Relaxed structures: amorphous Ca66Ti20Mo8W6

A learned potential made each cell by melting and quenching, and DFT then relaxed it at 0 K.

A cell of the glass, with its volume free (66 Ca, 8 Mo, 20 Ti and 6 W atoms), relaxed in r2SCAN:
100
Lattice="15.0388 0 0 0 15.0388 0 0 0 15.0388" pbc="T T T"
Ti 6.957 0.502 0.242
Ti 9.737 12.279 0.228
Ca 14.911 12.326 0.235
Mo 11.152 2.9 0.642
Mo 8.146 5.534 0.779
Ca 5.578 7.319 0.984
Ca 11.344 6.684 1.283
Ti 6.757 3.362 1.35
Ca 8.377 9.73 1.497
Mo 8.617 14.084 1.553
Ca 14.61 8.546 1.762
Ca 6.007 12.482 1.801
Ca 3.42 3.015 1.9
Ca 2.876 10.377 1.896
Ti 9.177 1.331 2.035
Ti 9.511 4.004 2.015
Ca 11.861 13.486 2.122
Ca 0.86 0.261 2.68
Ca 14.914 4.363 2.799
Ca 6.033 0.786 3.542
Ca 12.26 1.85 3.503
Ca 2.65 6.783 3.613
Ca 5.731 4.993 3.917
Ca 8.65 6.833 3.872
Ca 11.443 9.838 3.873
Ca 14.849 11.842 4.282
Ca 5.74 9.342 4.368
Ca 8.4 12.416 4.41
Ca 11.734 5.255 4.781
Ca 3.432 13.226 4.756
Ca 8.758 2.898 4.883
Ca 2.556 2.762 5.445
Ca 14.482 7.738 5.452
Ca 11.485 13.746 5.71
Ca 2.457 9.737 6.114
Ca 0.002 0.283 6.472
Ca 8.878 9.25 6.759
Ca 7.808 0.127 7.187
Ca 5.855 3.358 7.231
Ca 2.552 5.993 7.442
Ca 12.955 10.812 7.384
Ca 11.399 1.797 7.505
Ca 14.17 4.351 7.616
Ca 5.781 11.696 7.551
Ca 6.05 6.978 7.714
Ca 11.7 7.349 7.936
Ca 4.056 15.027 8.045
Ca 9.37 4.516 8.069
Ca 9.547 12.177 8.61
Ca 1.353 12.262 8.609
Ca 12.893 14.109 9.235
Ca 14.938 8.491 9.372
Ca 2.23 2.534 9.502
Ca 3.553 9.113 9.643
Mo 4.48 4.74 9.752
Mo 8.272 2.148 9.883
Ti 9.686 14.925 9.878
W 5.419 2.305 9.958
Ti 6.827 0.081 10.29
Ca 8.697 6.881 10.395
Ti 6.744 4.524 10.497
Ti 10.695 2.226 10.599
Ca 7.123 9.933 10.566
Ca 10.881 9.696 10.908
Ca 13.927 2.35 10.998
Ca 4.391 12.772 11.129
Ca 1.523 5.661 11.196
Ca 11.827 5.422 11.276
Ti 7.826 12.99 11.371
Ca 13.621 11.773 11.753
Ti 4.144 1.097 11.935
Ca 0.978 14.442 11.938
Mo 9.066 3.796 12.029
Ti 11.71 14.992 12.017
Ti 4.455 3.917 12.111
Ca 4.983 7.02 12.211
Ti 8.904 0.549 12.3
W 6.77 2.276 12.274
Ti 10.247 12.796 12.381
Ca 1.968 10.094 12.923
W 6.097 14.843 12.867
Ca 13.979 7.949 13.017
Ti 11.066 2.365 13.235
W 8.695 10.995 13.185
Ti 6.996 4.774 13.583
Ca 8.799 7.719 13.667
Ca 1.88 2.781 13.795
Ca 5.651 10.57 13.786
Ti 7.627 13.21 14.015
W 11.984 13.358 14.055
W 9.97 4.727 14.275
Mo 5.215 2.387 14.353
Ca 13.553 4.546 14.388
Ti 8.532 2.545 14.543
Ca 11.733 10.225 14.585
Ti 10.192 0.07 14.765
Ca 13.604 0.889 14.804
Mo 4.708 4.633 14.766
Ca 3.595 14.295 14.843
Ca 2.095 6.455 14.859

A cell of the glass, with its volume free (66 Ca, 8 Mo, 20 Ti and 6 W atoms), relaxed in r2SCAN:
100
Lattice="15.1068 0 0 0 15.1068 0 0 0 15.1068" pbc="T T T"
Ca 10.858 4.074 0.021
Ca 3.686 4.252 0.244
Ca 0.213 9.947 0.162
Ca 5.133 8.042 0.738
Ca 6.491 1.521 0.868
Ca 9.236 12.613 1.044
Ca 14.956 3.162 1.231
Ca 7.307 4.954 1.213
Ca 9.44 8.184 1.261
Ca 13.309 6.965 1.573
Ca 3.162 0.73 1.794
Ca 3.567 11.303 1.798
Ca 12.148 0.378 1.888
Ca 1.836 6.673 2.231
Ca 12.003 10.572 2.328
Ca 0.207 13.128 2.562
Ti 6.915 10.052 2.995
Mo 5.117 3.441 3.057
Ca 6.332 13.467 3.051
Ca 8.779 1.935 3.3
Ti 4.891 5.784 3.38
W 7.211 7.385 3.498
Ca 10.556 5.385 3.603
Mo 8.949 11.017 3.85
Ti 4.846 8.432 3.995
Ca 0.738 9.693 4.012
Mo 9.348 8.664 4.301
Ti 7.232 4.589 4.391
Ti 5.572 1.668 4.467
Ca 2.373 3.165 4.463
Ca 9.919 13.902 4.738
Ca 14.555 0.832 4.768
Ca 3.192 14.502 5.096
Ca 12.317 8.321 5.262
Ca 12.964 12.095 5.402
Ca 14.216 4.984 5.479
Ca 4.038 10.989 5.514
Ti 7.223 9.228 5.749
W 5.848 6.751 5.79
Ti 6.704 14.931 5.822
Ti 4.999 4.068 5.859
Ti 8.661 6.697 5.86
Ti 7.251 11.922 5.916
Ca 11.328 2.195 5.984
Ca 2.608 6.683 5.95
W 9.816 10.95 6.143
Mo 9.323 4.206 6.168
Ti 7.674 2.317 6.387
W 4.78 1.596 7.125
Ti 11.175 5.646 7.077
Mo 4.68 8.496 7.319
Ti 9.868 8.562 7.317
W 7.089 4.983 7.351
Ca 15.05 9.061 7.502
Ca 0.819 12.759 7.533
Ca 1.439 1.489 7.941
Ca 12.722 14.735 7.857
Mo 5.933 10.366 7.957
Ca 4.945 13.476 8.067
Mo 6.87 0.778 8.244
Ti 7.201 7.808 8.157
W 8.39 10.55 8.155
Ca 9.033 13.626 8.164
Ti 3.853 3.718 8.352
Ti 4.909 6.135 8.397
Ti 9.213 3.556 8.614
Mo 9.38 6.185 8.558
Ca 11.803 11.069 8.778
Ti 6.43 3.051 9.149
Ca 13.178 3.446 9.115
Ca 2.925 10.162 9.308
Ca 1.486 6.159 9.547
Ti 4.312 1.421 9.631
Ca 12.621 7.336 9.612
Ti 7.445 5.576 9.987
Ca 10.389 1.082 10.482
Ca 9.23 8.767 10.667
Ca 5.327 8.208 10.843
Ca 6.534 11.62 10.759
Ca 2.782 13.752 10.87
Ca 14.051 13.924 10.971
Ca 6.898 15.104 11.201
Ca 10.592 4.922 11.403
Ca 14.852 10.143 11.409
Ca 1.219 2.59 11.518
Ca 4.465 4.592 11.464
Ca 10.022 12.446 11.826
Ca 7.614 3.131 12.49
Ca 14.059 5.576 13.029
Ca 4.14 1.298 13.132
Ca 3.399 10.793 13.139
Ca 13.039 1.64 13.223
Ca 7.784 6.678 13.232
Ca 2.18 7.256 13.277
Ca 11.738 8.918 13.484
Ca 7.475 10.251 14.063
Ca 9.539 0.43 14.152
Ca 1.164 14.128 14.193
Ca 12.748 12.742 14.349
Ca 5.731 13.416 14.337

A cell of the glass, with its volume free (66 Ca, 8 Mo, 20 Ti and 6 W atoms), relaxed in r2SCAN:
100
Lattice="15.0636 0 0 0 15.0636 0 0 0 15.0636" pbc="T T T"
Ca 6.978 2.239 0.666
Ca 0.227 5.353 0.709
Ca 12.092 6.892 0.967
Ca 1.018 12.366 1.05
Ca 14.546 1.303 1.286
Ca 3.663 0.278 1.353
Ca 6.334 9.164 1.397
Ca 13.107 10.023 1.781
Ca 9.815 12.23 2.086
Ca 8.908 5.074 2.213
Ca 10.692 0.785 2.376
Ca 1.866 8.599 2.365
Ca 4.712 5.578 2.538
Ca 4.506 12.028 2.654
Ca 12.457 4.128 3.249
Ca 9.595 8.493 3.281
Ca 13.398 13.285 3.447
Ca 7.077 14.648 3.387
Ca 1.419 3.8 3.958
Ti 14.627 6.616 4.074
Mo 12.419 7.485 4.247
Mo 14.278 9.243 4.531
Ca 1.81 0.079 4.63
Ca 1.404 11.395 4.65
Ca 5.021 2.425 4.917
Ca 4.538 8.927 4.955
Ca 8.941 2.692 5.132
Ca 7.609 11.276 5.095
Ca 13.337 1.487 5.402
Ti 10.776 5.756 5.445
Ca 7.174 6.1 5.495
Ca 11.817 10.613 5.648
Ti 1.157 8.278 5.664
Ti 13.441 4.869 6.106
Ca 10.674 14.234 6.196
Ca 4.424 13.154 6.357
Ti 0.79 5.86 6.528
Ti 13.458 7.507 6.55
Ca 9.567 8.353 6.937
Ti 11.327 3.526 6.99
Ca 14.478 13.309 6.979
Ca 7.293 14.944 7.151
Ti 14.585 9.889 7.27
Mo 9.338 5.09 7.406
Ca 4.01 5.887 7.439
Ca 0.597 2.806 7.956
Ti 11.516 6.122 8.144
Ca 2.413 10.745 8.172
Ca 6.05 9.413 8.301
Ca 7.236 3.232 8.44
Mo 0.866 7.819 8.361
Ti 10.184 1.602 8.513
W 14.192 5.757 8.59
Ca 8.814 11.891 8.639
Ti 12.782 0.632 8.744
Ca 4.048 1.64 8.765
Mo 12.669 3.358 9.197
Ti 13.128 8.404 9.216
Ca 12.694 11.788 9.509
Mo 10.902 14.412 9.587
Ca 1.409 14.364 9.658
Ti 10.311 4.273 9.79
Ti 1.764 5.54 9.778
Ca 7.596 6.403 9.784
W 0.118 9.625 9.891
Ca 5.05 12.651 10.303
Ca 10.037 8.699 10.352
Ca 8.021 0.002 10.65
W 12.5 6.077 10.641
Ti 14.323 1.596 10.835
W 14.772 4.336 10.767
Ca 3.029 8.519 10.902
Ti 11.267 1.69 10.96
Ti 14.984 7.226 11.003
Ti 1.831 2.932 11.338
Ca 4.672 4.719 11.38
W 12.696 14.545 11.406
Mo 12.407 3.641 12.016
Ca 0.278 11.848 12.03
Ca 10.107 12.262 12.036
Ca 8.305 3.193 12.193
Ca 6.725 9.553 12.184
Ca 12.706 9.184 12.44
Ca 4.772 0.771 12.545
Ti 1.252 5.408 12.575
Ca 10.305 6.169 12.844
Mo 13.56 5.71 12.916
W 13.054 1.204 13.141
Ti 14.872 3.065 13.23
Ca 1.058 0.094 13.264
Ca 10.063 0.302 13.77
Ca 3.695 11.362 13.838
Ca 0.512 8.654 13.993
Ca 7.06 6.109 14.239
Ca 3.747 7.323 14.295
Ca 12.779 13.182 14.522
Ca 3.138 3.461 14.633
Ca 9.599 9.499 14.604
Ca 6.989 13.138 14.602
Ca 11.516 3.385 14.871

A cell of the glass, with its volume free (66 Ca, 8 Mo, 20 Ti and 6 W atoms), relaxed in r2SCAN:
100
Lattice="15.0421 0 0 0 15.0421 0 0 0 15.0421" pbc="T T T"
Ca 10.782 7.179 0.219
Ca 1.513 8.369 0.365
Ca 13.71 4.274 0.599
Ca 4.305 14.2 0.971
Ca 7.953 0.951 1.186
Ca 4.571 6.805 1.17
Ca 4.12 2.95 1.323
Ca 0.707 1.186 1.365
Ca 10.289 3.836 1.564
Ca 7.583 12.167 1.618
Ca 0.14 11.589 1.946
Ca 7.643 8.419 2.096
Ca 11.118 10.639 2.108
Ca 4.099 10.578 2.246
Ca 13.643 7.707 2.479
Ca 1.614 5.25 2.941
Ca 6.91 4.614 3.079
Ca 13.071 14.477 3.365
Ca 2.244 13.563 4.041
Ca 5.58 0.924 4.081
Ca 10.22 6.756 4.173
Ca 13.06 4.062 4.455
Ca 1.573 8.821 4.486
Ca 9.429 14.046 4.506
Ca 1.164 1.957 4.911
Ca 9.439 2.88 5.188
Ca 5.434 8.262 5.217
Ca 5.926 12.492 5.157
Ca 13.177 10.736 5.25
Ca 9.013 10.148 5.66
Ca 4.409 4.012 5.977
Ca 13.039 7.277 6.227
Ca 7.789 5.755 6.576
Ca 12.189 1.214 6.693
Ca 1.137 5.494 6.724
Ca 3.064 11.296 6.982
Ca 14.937 13.453 7.081
Mo 10.832 5.338 7.233
Ca 3.523 0.196 7.283
Ca 7.293 0.931 7.35
W 10.22 7.947 7.643
Ti 8.09 12.728 7.745
Ca 11.277 12.843 7.68
Ti 6.295 10.55 7.947
Ti 12.846 4.333 8.026
W 7.807 8.302 8.271
Ca 0.23 8.995 8.293
W 5.736 13.143 8.328
Ca 0.244 2.101 8.461
Ca 4.467 7.436 8.696
Ti 11.816 9.778 8.651
Ti 10.111 3.261 8.755
Mo 9.047 10.59 8.964
Ti 10.059 0.571 9.308
Ti 9.428 5.988 9.32
Ti 12.125 7.086 9.303
Ca 6.563 3.934 9.413
Mo 12.347 2.257 9.497
Ti 7.697 14.38 9.937
Ca 15.009 5.659 10.101
Ca 3.044 3.589 10.217
Ti 6.843 11.865 10.217
Ti 9.811 8.622 10.341
Ca 3.84 11.204 10.35
Mo 9.538 12.775 10.374
Ca 1.452 14.282 10.426
Ti 6.861 9.194 10.484
Ca 4.881 0.14 10.588
Ti 11.734 4.652 10.638
Ca 14.605 11.292 10.737
Ca 12.651 14.404 10.66
Mo 7.612 6.806 10.769
Ti 11.287 11.112 11.048
Mo 8.32 1.706 11.053
Mo 12.493 8.805 11.102
Ti 11.027 2.186 11.466
Ti 8.926 4.232 11.46
Ca 1.754 8.421 11.787
Mo 10.388 6.554 11.988
Ti 9.62 14.94 11.989
Ti 8.664 10.768 12.071
Ca 14.199 2.616 12.185
Ca 5.028 6.487 12.327
W 8.375 8.123 12.777
W 10.792 9.261 12.933
Ca 13.421 6.62 13.029
Ca 5.989 2.628 13.086
Ca 6.895 13.582 13.17
Ca 2.526 1.102 13.31
W 10.875 4.415 13.286
Ti 9.305 2.405 13.523
Ca 5.759 9.956 13.734
Ca 2.422 11.913 13.746
Ca 1.967 4.873 13.841
Ca 14.438 13.833 13.886
Ca 13.559 10.132 14.018
Ca 10.64 12.582 14.017
Ca 7.901 5.42 14.374
Ti 8.966 9.83 14.619
Ca 11.805 1.072 14.829

A cell of the glass, with its volume free (66 Ca, 8 Mo, 20 Ti and 6 W atoms), relaxed in r2SCAN:
100
Lattice="15.0656 0 0 0 15.0656 0 0 0 15.0656" pbc="T T T"
Ti 0.486 11.049 0.044
Ca 3.837 3.554 0.204
Ca 3.659 13.648 0.195
Ca 11.062 14.158 0.205
Ti 13.087 4.44 0.532
Ca 14.688 14.094 0.553
Mo 10.231 4.07 0.69
Mo 12.857 11.594 0.774
Ti 11.514 8.842 0.909
Ti 11.345 6.317 1.153
Ca 8.074 9.418 1.193
Ca 3.831 10.056 1.185
Ti 14.059 7.256 1.386
Ca 2.668 6.603 1.494
Ca 7.618 13.117 1.468
Mo 0.828 9.038 1.645
Ca 9.214 1.633 1.903
Ca 7.182 4.953 2.208
Ti 13.827 10.098 2.29
Ca 12.89 1.586 2.383
Ca 5.685 1.288 2.537
Ca 2.01 0.738 3.076
Ca 1.335 11.872 3.061
Ca 0.125 4.502 3.209
Ca 10.937 11.464 3.274
Ca 11.292 4.432 3.743
Ca 9.489 7.572 3.829
Ca 5.527 8.039 3.944
Ca 4.906 12.842 4.021
Ca 3.739 4.213 4.258
Ca 13.518 13.802 4.368
Ca 13.084 7.661 4.463
Ca 1.783 8.505 4.718
Ca 8.445 14.839 4.888
Ca 7.813 10.938 5.147
Ca 7.841 3.667 5.71
Ca 11.672 1.732 6.097
Ca 4.721 1.262 6.305
Ca 0.671 1.986 6.31
Ca 14.186 10.853 6.313
Ca 2.058 13.334 6.256
Ca 0.507 5.672 6.942
Ca 10.861 9.596 6.987
Ca 4.505 6.172 7.174
Ca 7.707 7.875 7.213
Ca 4.436 10.193 7.325
Ca 10.932 5.774 7.417
Ca 10.537 13.228 7.471
Ca 6.657 13.338 7.846
Ca 13.969 14.495 8.447
Ca 13.279 3.606 9.05
Ca 13.543 8.059 9.071
Ca 2.629 0.025 9.192
Ca 7.605 4.905 9.294
Ca 9.981 1.742 9.407
Ca 2.912 3.723 9.428
Ca 1.224 11.294 9.38
Ca 2.167 7.71 9.707
Ca 6.283 1.42 9.988
Ca 8.702 10.438 10.033
Ca 12.496 11.607 10.26
Mo 10.452 4.693 10.467
Ca 5.893 7.995 10.659
Ti 10.068 7.261 10.839
Ca 4.771 12.838 10.896
Ti 0.472 5.164 11.064
Ca 0.139 1.898 11.284
Ti 12.507 6.011 11.347
Ca 8.93 13.896 11.521
Mo 11.757 3.106 11.884
W 8.65 3.511 11.88
Ca 5.373 4.425 12.081
Ti 14.803 7.422 12.097
Ti 12.401 8.839 12.051
Ca 12.448 15.028 12.194
W 8.367 5.962 12.377
Ca 1.052 13.279 12.366
Ti 15.028 10.093 12.455
Ca 3.395 1.212 12.585
Mo 2.011 4.053 12.618
Ca 3.155 9.913 12.623
Ti 2.475 6.392 12.686
Mo 13.716 4.296 12.925
Ti 8.289 8.457 12.874
Ti 9.921 1.906 13.517
W 10.74 4.929 13.475
Mo 10.703 7.681 13.506
Ca 6.544 11.287 13.483
Ti 13.327 11.822 13.531
Ca 10.323 10.952 13.692
Ca 6.832 0.841 13.829
W 13.047 6.707 14.053
Ti 8.064 3.918 14.294
Ti 0.473 5.475 14.289
Ca 5.637 7.174 14.356
Ti 1.063 8.272 14.375
W 12.003 2.449 14.548
W 13.596 9.233 14.502
Ca 0.39 2.311 14.794
Ti 8.904 6.572 14.927

A cell of the glass, with its volume free (66 Ca, 8 Mo, 20 Ti and 6 W atoms), relaxed in r2SCAN:
100
Lattice="14.9658 0 0 0 14.9658 0 0 0 14.9658" pbc="T T T"
Ca 10.092 4.499 0.084
Ca 13.181 2.126 0.232
Ca 0.184 5.931 0.169
Ca 3.351 8.153 0.64
Ca 12.221 13.386 1.078
Ca 6.761 6.023 1.26
Ca 9.514 10.953 1.305
Ca 3.108 14.536 1.29
Ca 1.319 11.136 1.562
Ca 5.608 2.091 1.89
Ca 13.111 9.146 2.144
Ca 5.221 11.273 2.152
Ca 12.533 4.999 2.712
Ca 3.16 4.816 2.814
Ca 8.636 14.024 2.9
Ca 9.85 7.452 3.034
Ca 0.911 1.977 3.192
Ca 8.729 3.253 3.292
W 5.514 14.021 3.626
Ca 12.157 1.174 3.74
Ca 14.809 13.341 3.677
Mo 3.228 13.154 3.885
Ca 5.091 7.939 4.045
Ca 1.311 8.38 4.066
Ca 7.807 10.194 4.343
Ti 3.894 1.222 4.67
Ca 11.249 11.642 4.741
Ti 6.669 0.754 4.931
Ca 0.148 5.263 5.109
Ti 5.392 4.124 5.329
W 4.914 11.424 5.282
Ti 2.214 11.788 5.459
W 7.047 12.963 5.466
Mo 1.883 14.78 5.475
Ca 7.974 6.303 5.694
Mo 2.892 3.322 5.927
Ca 12.32 7.576 5.929
Mo 3.08 6.185 6
Ca 9.662 0.176 6.14
Ca 10.872 3.835 6.147
W 7.63 2.773 6.227
Ti 4.48 13.975 6.361
Ti 3.352 8.908 6.525
Ca 14.806 2.022 6.652
Ca 14.724 10.385 6.736
W 5.871 9.558 6.77
Ca 13.486 13.811 6.89
Mo 5.398 1.88 7.05
Mo 5.244 6.854 7.034
W 1.163 7.158 7.443
Ca 9.309 9.548 7.387
Ti 2.96 1.168 7.509
Ti 1.871 13.54 7.644
Ti 6.917 14.736 7.616
Ti 3.563 11.493 7.702
Ti 6.25 12.027 7.728
Ti 1.68 4.558 7.808
Ti 6.738 4.497 7.933
Mo 4.16 4.198 8.009
Ti 8.306 2.278 8.615
Ca 13.518 4.892 8.646
Ti 3.435 6.789 8.761
Ti 1.844 9.126 8.805
Ca 9.626 12.855 8.9
Ca 11.692 1.371 8.958
Ti 4.525 9.44 8.961
Ti 4.447 14.038 9.007
Ca 9.86 5.62 9.176
Ca 6.98 7.723 9.404
Ca 13.468 8.381 9.508
Ti 5.609 2.151 9.608
Ca 0.468 0.211 10.007
Ca 13.297 11.947 10.113
Ti 5.233 4.996 10.285
Mo 7.401 3.771 10.367
Ca 2.693 2.969 10.558
Ca 2.186 11.812 10.55
Ca 1.216 6.167 10.882
Ca 6.241 11.627 10.921
Ca 7.742 0.137 11.016
Ca 10.003 9.316 11.115
Ca 10.114 3.052 11.707
Ca 14.047 3.039 11.788
Ca 4.138 8.271 11.811
Ca 3.894 14.943 12.2
Ca 12.011 14.712 12.256
Ca 12.406 6.256 12.355
Ca 7.805 6.076 12.469
Ca 0.684 9.182 12.918
Ca 9.396 12.37 13.03
Ca 6.371 2.699 13.153
Ca 3.935 5.252 13.602
Ca 12.616 10.741 13.591
Ca 0.354 13.729 13.677
Ca 3.692 11.543 13.768
Ca 6.888 9.406 14.149
Ca 1.927 2.443 14.374
Ca 10.357 8.008 14.571
Ca 6.492 13.789 14.808
Ca 9.522 0.918 14.875
